Relaxed surfaces of Hg3CdO4 (I-42m)

Miller indices refer to the conventional cell with roughly a = 5.2 Å, c = 10.5 Å. A slab's termination, or an adsorbate's site, needn't be the most stable one. Unless it was free, the lattice is the bulk crystal's, which may come from another functional.

A (110) slab (3 Cd, 9 Hg and 12 O atoms), relaxed in r2SCAN with the first 8 atoms held:
24
Lattice="6.3474 0 0 -2.1227 5.982 0 0 0 23.5782" pbc="T T F"
Hg 3.174 0 10.896
O 5.313 0.73 10.852
Hg -1.061 2.991 10.896
O 1.078 3.721 10.939
Hg 0 0 12.726
O 2.116 0.801 12.726
Cd 2.112 2.991 12.726
O 4.177 3.72 12.726
O -0.63 4.928 6.719
Hg -1.031 3.01 7.131
Hg 1.043 5.947 7.131
O 4.893 1.027 7.389
Cd 6.2 0.104 8.921
O 1.857 0.788 9.141
O 4.104 3.968 9.141
Hg 2.552 2.681 9.289
O 5.122 0.865 14.497
Hg -0.878 3.115 14.515
Hg 0.996 5.768 14.515
O 1.232 3.613 14.631
Cd -2.115 5.977 15.989
O 1.956 0.691 16.33
Hg 2.841 2.476 16.301
O 4.228 3.907 16.33

A (101) slab (6 Cd, 18 Hg and 24 O atoms), relaxed in r2SCAN with the first 18 atoms held:
48
Lattice="6.3474 0 0 -2.1227 9.456 0 0 0 28.2786" pbc="T T F"
O 2.119 0.437 11.823
O 4.232 5.165 11.823
Hg 1.061 2.362 12.361
Hg 3.174 7.09 12.361
O 5.269 1.934 12.954
O 1.034 6.662 12.954
Cd 4.235 3.78 13.519
Cd 0 8.508 13.519
O 2.17 3.318 14.084
O 4.282 8.046 14.084
Hg 5.296 0.47 14.677
Hg 1.061 5.198 14.677
O 5.269 4.702 15.215
O 1.034 9.43 15.215
Hg 2.123 1.888 15.835
Hg 4.235 6.616 15.835
O 0.007 1.381 16.456
O 2.119 6.109 16.456
O 5.119 0.219 7.818
Hg 3.257 0.86 7.932
O 1.309 1.08 8.193
O 3.372 5.795 8.28
Hg -1.14 6.395 8.737
Cd 2.446 7.754 8.701
Cd -0.206 2.304 8.916
O 0.489 7.213 9.536
O 4.21 2.531 9.639
Hg 2.958 4.299 9.954
Hg -1.043 9.18 9.973
O 0.894 3.645 10.408
O 3.312 8.511 10.658
Hg 4.23 0.915 11.195
Hg 0.072 5.431 11.411
Hg 5.1 3.303 16.927
Hg 0.76 7.838 16.86
O 3.167 2.643 17.68
O -1.248 7.612 17.67
Cd 2.247 4.569 17.933
Cd 3.864 9.36 18.038
O 0.112 4.516 18.695
O 2.006 8.651 18.768
Hg 2.525 0.192 19.438
Hg 0.383 2.713 19.47
O 3.193 5.348 19.789
O 0.658 0.81 19.976
Hg 4.86 6.438 20.092
Hg 1.644 6.509 20.342
O 0.017 7.515 20.868

A (105) slab (12 Cd, 36 Hg and 48 O atoms), relaxed in r2SCAN with the first 34 atoms held:
96
Lattice="10.3569 0 0 -2.5892 13.9457 0 0 0 25.9315" pbc="T T F"
Cd 2.589 6.259 11.041
Cd 7.768 6.259 11.041
O 1.326 2.154 11.321
O 6.504 2.154 11.321
Hg 0 12.03 11.522
Hg 5.178 12.03 11.522
O -1.326 7.903 11.746
O 3.853 7.903 11.746
Hg 0 3.855 12.003
Hg 5.178 3.855 12.003
O 1.264 13.754 12.26
O 6.442 13.754 12.26
Hg 2.589 9.626 12.484
Hg 7.768 9.626 12.484
O 1.326 5.557 12.686
O 6.504 5.557 12.686
Cd 2.589 1.452 12.966
Cd 7.768 1.452 12.966
O -1.264 11.292 13.246
O 3.915 11.292 13.246
Hg 0 7.223 13.447
Hg 5.178 7.223 13.447
O 3.853 3.095 13.671
O 9.031 3.095 13.671
Hg 2.589 12.994 13.928
Hg 7.768 12.994 13.928
O 1.264 8.946 14.186
O 6.442 8.946 14.186
Hg 2.589 4.819 14.41
Hg 7.768 4.819 14.41
O 1.326 0.749 14.611
O 6.504 0.749 14.611
Cd 0 10.59 14.891
Cd 5.178 10.59 14.891
O 7.481 12.735 7.337
O 0.923 12.036 7.563
O 6.889 4.291 7.746
Cd 0.31 0.806 7.887
O 1.199 2.705 7.892
Hg 1.327 13.921 8.061
Cd -1.187 11.596 8.159
O -0.936 9.48 8.284
O 3.896 9.537 8.267
Hg 5.724 12.589 8.319
Hg 7.747 2.627 8.432
Hg 2.646 8.004 8.514
O 4.475 1.779 8.725
Hg 7.841 8.358 8.719
Cd 2.362 11.025 8.804
Hg 0.096 3.988 8.949
O 8.733 0.995 9.021
Hg 5.346 4.592 8.955
O 1.31 6.725 9.264
O 3.933 12.532 9.378
O 6.432 7.168 9.502
O -0.935 13.375 9.565
Hg 2.836 2.247 9.903
Hg 0.13 8.509 10.18
Hg 5.136 8.99 10.163
Hg 6.196 0.447 10.309
O 3.831 4.641 10.283
O 9.361 4.96 10.356
O 1.342 10.365 10.687
O 6.592 10.544 10.739
Hg -2.439 13.842 10.837
Hg 0.151 3.004 15.099
O 9.077 6.411 15.145
O 4.106 6.291 15.307
Hg 2.717 7.944 15.427
Hg 6.237 2.449 15.649
O 6.775 11.894 15.599
O 1.197 12.244 15.627
Hg 7.707 8.008 15.916
Hg 2.844 0.667 16.016
O 1.659 3.451 16.371
O 3.666 9.966 16.383
O -1.146 9.618 16.525
O 6.563 4.301 16.605
O 8.728 1.861 16.983
Hg 2.67 12.296 17.02
Hg 7.842 12.907 16.977
O 4.498 1.092 17.192
Hg 0.272 8.393 17.195
Cd 5.013 5.792 17.301
Hg 5.014 8.842 17.338
Hg 7.695 0.265 17.596
Hg 8.352 4.229 17.646
O 1.844 7.242 17.572
O 6.383 7.437 17.737
Hg 3.961 2.869 17.922
Cd 1.466 5.173 17.853
O 1.218 0.189 18.046
Cd 0.325 2.076 18.073
O 4.183 12.59 18.286
O 3.566 4.733 18.485
O -0.257 4.083 18.643

A (114) slab (10 Cd, 30 Hg and 40 O atoms), relaxed in r2SCAN with the first 32 atoms held:
80
Lattice="9.6914 0 0 4.1573 13.5611 0 0 0 23.9019" pbc="T T F"
O 6.926 0.802 10.34
O 5.51 4.273 10.34
O 4.159 7.582 10.34
O 12.434 11.054 10.34
Hg 9.003 1.697 10.364
Hg 7.619 5.087 10.364
Hg 6.236 8.477 10.364
Hg 4.852 11.867 10.364
O 0.746 0.304 11.422
Cd 2.774 1.132 11.422
Hg 1.39 4.522 11.422
O 7.671 7.085 11.422
Cd 9.698 7.913 11.422
Hg 8.315 11.303 11.422
O 8.988 3.668 11.472
O 6.221 10.448 11.472
Hg 6.236 0.567 12.48
O 2.776 3.063 12.456
Hg 4.852 3.958 12.48
O 11.051 6.534 12.456
Hg 3.469 7.348 12.48
O 9.7 9.843 12.456
Hg 11.777 10.738 12.48
O 8.284 13.315 12.456
Hg 0.007 0.003 13.538
O 6.287 2.566 13.537
Cd 8.315 3.393 13.538
Hg 6.931 6.783 13.538
O 3.52 9.346 13.537
Cd 5.548 10.174 13.538
O 4.837 5.929 13.588
O 11.761 12.709 13.588
O 12.004 12.768 7.307
O 5.164 6.107 7.367
Hg 6.156 7.859 7.407
Hg 8.749 1.003 7.489
Cd 6.712 4.667 7.488
O 7.352 9.497 7.482
Cd 3.924 11.425 7.506
O 6.967 2.641 7.675
O 9.873 2.661 7.933
O 4.435 9.503 8.057
O 5.519 12.782 8.241
O 8.303 5.997 8.262
Hg 9.02 8.855 8.381
Hg 1.989 2.016 8.532
Hg 7.374 12.081 8.549
Hg 10.17 5.337 8.574
Hg 5.398 2.061 8.79
Hg 12.399 8.892 8.929
O 2.236 4.609 9.222
O 9.131 11.372 9.227
Cd 4.14 5.654 9.319
Cd 11.031 12.418 9.338
O 3.635 1.199 9.385
O 10.578 8.041 9.387
Hg 10.032 6.574 14.329
Hg 7.265 13.353 14.329
O 9.521 1.977 14.741
O 6.752 8.758 14.741
O 8.095 5.208 14.761
O 5.327 11.987 14.762
Hg 1.996 3.061 15.306
O 1.681 5.042 15.289
Hg 8.919 9.842 15.307
O 8.604 11.824 15.294
Cd 3.75 5.477 15.534
Cd 10.674 12.259 15.534
Hg 6.532 4.458 15.809
Hg 3.763 11.237 15.809
O 2.663 1.217 15.926
Hg 8.018 1.399 15.911
O 9.586 7.997 15.926
Hg 5.249 8.179 15.911
Hg 4.677 1.416 16.444
Hg 11.599 8.195 16.444
O 4.826 3.836 16.588
O 11.749 10.616 16.588
O 6.51 0.577 16.916
O 3.741 7.357 16.916
